Relaxed structures from a DFT study of these cases:
- an inhibitor layer of aniline (bound by aniline → C6H6N* + ½ H2) on bare Cu(110)
- a full inhibitor layer of aniline (bound by aniline → C6H6N* + ½ H2) on bare Cu(110)

They can include metastable forms and reference structures, such as a clean host or a free molecule. Learned potentials proposed many of the starting structures, and made any amorphous part.

A slab (C18Cu72H18N3), relaxed in r2SCAN+rVV10 with the first 24 atoms held:
111
Lattice="10.07 0 0 0 10.6809 0 0 0 25" pbc="T T F"
Cu 1.259 1.78 6
Cu 3.776 1.78 6
Cu 6.294 1.78 6
Cu 8.811 1.78 6
Cu 1.259 5.34 6
Cu 3.776 5.34 6
Cu 6.294 5.34 6
Cu 8.811 5.34 6
Cu 1.259 8.901 6
Cu 3.776 8.901 6
Cu 6.294 8.901 6
Cu 8.811 8.901 6
Cu 0 0 7.259
Cu 2.518 0 7.259
Cu 5.035 0 7.259
Cu 7.552 0 7.259
Cu 0 3.56 7.259
Cu 2.518 3.56 7.259
Cu 5.035 3.56 7.259
Cu 7.552 3.56 7.259
Cu 0 7.121 7.259
Cu 2.518 7.121 7.259
Cu 5.035 7.121 7.259
Cu 7.552 7.121 7.259
Cu 1.256 1.786 8.479
Cu 3.774 1.785 8.488
Cu 6.299 1.782 8.497
Cu 8.813 1.779 8.495
Cu 1.254 5.345 8.491
Cu 3.775 5.344 8.487
Cu 6.296 5.346 8.492
Cu 8.813 5.35 8.496
Cu 1.257 8.894 8.491
Cu 3.775 8.894 8.49
Cu 6.3 8.894 8.497
Cu 8.809 8.897 8.485
Cu 5.039 0.008 9.725
Cu 5.039 3.563 9.736
Cu 7.555 3.574 9.745
Cu 2.518 0.006 9.75
Cu 2.509 3.564 9.771
Cu 10.066 3.575 9.781
Cu 0.004 7.118 9.798
Cu 2.522 7.12 9.786
Cu 5.037 7.121 9.778
Cu 7.547 7.107 9.796
Cu 7.549 10.678 9.791
Cu 10.066 10.668 9.765
Cu 1.236 1.75 10.965
Cu 3.769 1.802 11.009
Cu 6.301 1.774 11.031
Cu 8.805 1.79 11.01
Cu 3.774 5.307 11.003
Cu 6.292 5.349 11.037
Cu 1.264 5.369 11.026
Cu 1.276 8.905 11.023
Cu 3.774 8.94 10.992
Cu 6.286 8.908 11.028
Cu 8.801 8.87 10.965
Cu 8.828 5.34 11.06
Cu 5.028 0.029 12.137
Cu 2.497 0.035 12.2
Cu 5.05 3.549 12.16
Cu 2.51 3.563 12.236
Cu 7.552 3.553 12.165
Cu 5.012 7.103 12.227
Cu 10.047 10.67 12.226
Cu 7.519 0.053 12.306
Cu 10.069 3.506 12.255
Cu 0.059 7.138 12.272
Cu 2.561 7.116 12.262
Cu 7.52 7.11 12.261
N 8.784 10.193 13.713
N 1.303 3.376 13.778
N 3.813 7.457 13.776
H 3.144 1.469 13.852
H 3.855 8.457 13.955
H 3.614 4.836 14.051
C 8.803 8.842 14.1
C 7.594 8.116 14.233
H 6.662 8.67 14.208
H 1.092 4.21 14.318
C 10.017 8.14 14.291
H 0.875 8.701 14.277
H 9.06 0.129 14.474
C 2.289 1.264 14.499
C 7.602 6.741 14.544
C 1.289 2.25 14.61
C 10.019 6.771 14.618
C 8.816 6.07 14.73
H 6.663 6.227 14.723
H 0.899 6.292 14.841
H 8.814 5.014 14.967
C 3.808 5.351 14.989
C 3.931 6.748 14.973
H 3.1 10.112 15.247
C 2.292 0.149 15.333
C 0.303 2.065 15.591
H 9.588 2.807 15.693
H 3.815 3.555 16.144
C 3.925 4.634 16.17
C 4.19 7.396 16.192
H 4.314 8.475 16.207
C 1.301 10.653 16.289
C 0.313 0.948 16.417
H 1.306 9.782 16.933
H 9.608 0.837 17.168
C 4.172 5.288 17.374
C 4.308 6.672 17.371
H 4.262 4.728 18.297
H 4.51 7.199 18.296
